Relaxed structures: Im-3m Li(110) on P-6m2 NbN(10-10)

6 cells of Li(110) on 6 of NbN(10-10), with [1-1-1] along [1-210]; the film is strained by +1.3% and −2.0% in the plane and +0.0% along its normal. The learned potential PET-MAD placed the film on the substrate, for up to three pairs of terminations. DFT then relaxed up to 6 Å on each side of the interface, with the rest of the substrate held and the rest of the film rigid, and the same atoms of each slab alone.

The interface (Li30N30Nb30), relaxed in r2SCAN+rVV10:
90
Lattice="0 5.8961 0 -8.6183 0 0 0 0 35.84" pbc="T T F"
Nb -5.746 2.946 6.757
Nb -2.873 2.946 6.757
Nb 0 2.946 6.757
Nb -5.746 5.895 6.757
Nb -2.873 5.895 6.757
Nb 0 5.895 6.757
N -7.184 1.471 7.599
N -4.311 1.471 7.599
N -1.439 1.471 7.599
N -7.184 4.419 7.599
N -4.311 4.419 7.599
N -1.439 4.419 7.599
Nb -5.747 1.473 9.283
Nb -2.874 1.473 9.283
Nb -0.001 1.473 9.283
Nb -5.747 4.421 9.283
Nb -2.874 4.421 9.283
Nb -0.001 4.421 9.283
N -7.185 2.947 10.144
N -4.312 2.947 10.144
N -1.439 2.947 10.144
N -7.185 5.895 10.144
N -4.312 5.895 10.144
N -1.439 5.895 10.144
Nb -5.745 0 11.848
Nb -2.873 0 11.848
Nb 0 0 11.848
Nb -5.745 2.948 11.848
Nb -2.873 2.948 11.848
Nb 0 2.948 11.848
N -7.182 1.474 12.699
N -4.309 1.474 12.699
N -1.436 1.474 12.699
N -7.182 4.422 12.699
N -4.309 4.422 12.699
N -1.436 4.422 12.699
Nb -5.745 1.474 14.4
Nb -2.873 1.474 14.4
Nb 0 1.474 14.399
Nb -5.745 4.423 14.399
Nb -2.873 4.422 14.4
Nb 0 4.423 14.399
N -7.182 0.001 15.254
N -4.309 0.001 15.254
N -1.436 0 15.254
N -7.182 2.949 15.254
N -4.309 2.949 15.254
N -1.436 2.948 15.254
Nb -5.745 0.003 16.944
Nb 0 0 16.943
Nb -2.873 2.947 16.946
Nb 0 2.949 16.944
Nb -5.745 2.951 16.944
Nb -2.873 5.896 16.946
N -7.182 1.475 17.719
N -4.31 1.475 17.72
N -1.436 1.474 17.72
N -7.181 4.423 17.719
N -4.309 4.423 17.72
N -1.435 4.423 17.72
Li -5.737 1.494 19.326
Li -2.875 1.461 19.336
Li -0.009 1.472 19.324
Li -5.73 4.442 19.327
Li -2.868 4.409 19.336
Li -0.001 4.42 19.324
Li -4.322 0.07 21.888
Li -7.18 1.12 21.947
Li -1.41 2.587 21.892
Li -4.322 3.018 21.888
Li -7.179 4.068 21.947
Li -1.41 5.535 21.892
Li -8.614 0.263 24.331
Li -2.869 1.246 24.331
Li -5.741 2.228 24.331
Li -8.614 3.211 24.331
Li -2.869 4.194 24.331
Li -5.741 5.176 24.331
Li -4.299 0.258 26.746
Li -7.172 1.24 26.746
Li -1.426 2.223 26.746
Li -4.299 3.206 26.746
Li -7.172 4.188 26.746
Li -1.426 5.171 26.746
Li -8.614 0.265 29.106
Li -2.869 1.247 29.106
Li -5.742 2.23 29.106
Li -8.614 3.213 29.106
Li -2.869 4.195 29.106
Li -5.742 5.178 29.106

The strained slab of Im-3m Li(110) alone (Li30), relaxed in r2SCAN+rVV10:
30
Lattice="0 5.8961 0 -8.6183 0 0 0 0 23.04" pbc="T T F"
Li -8.614 0.276 6.748
Li -2.868 1.258 6.748
Li -5.741 2.241 6.748
Li -8.614 3.224 6.748
Li -2.868 4.206 6.748
Li -5.741 5.189 6.748
Li -4.3 0.271 9.107
Li -7.173 1.253 9.107
Li -1.427 2.236 9.107
Li -4.3 3.219 9.107
Li -7.173 4.201 9.107
Li -1.427 5.184 9.107
Li -8.613 0.272 11.517
Li -2.868 1.255 11.517
Li -5.74 2.238 11.517
Li -8.613 3.22 11.517
Li -2.868 4.203 11.517
Li -5.74 5.186 11.517
Li -4.298 0.267 13.931
Li -7.171 1.25 13.931
Li -1.425 2.232 13.931
Li -4.298 3.215 13.931
Li -7.171 4.198 13.931
Li -1.425 5.181 13.931
Li -8.613 0.274 16.292
Li -2.868 1.257 16.292
Li -5.74 2.24 16.292
Li -8.613 3.222 16.292
Li -2.868 4.205 16.292
Li -5.74 5.188 16.292
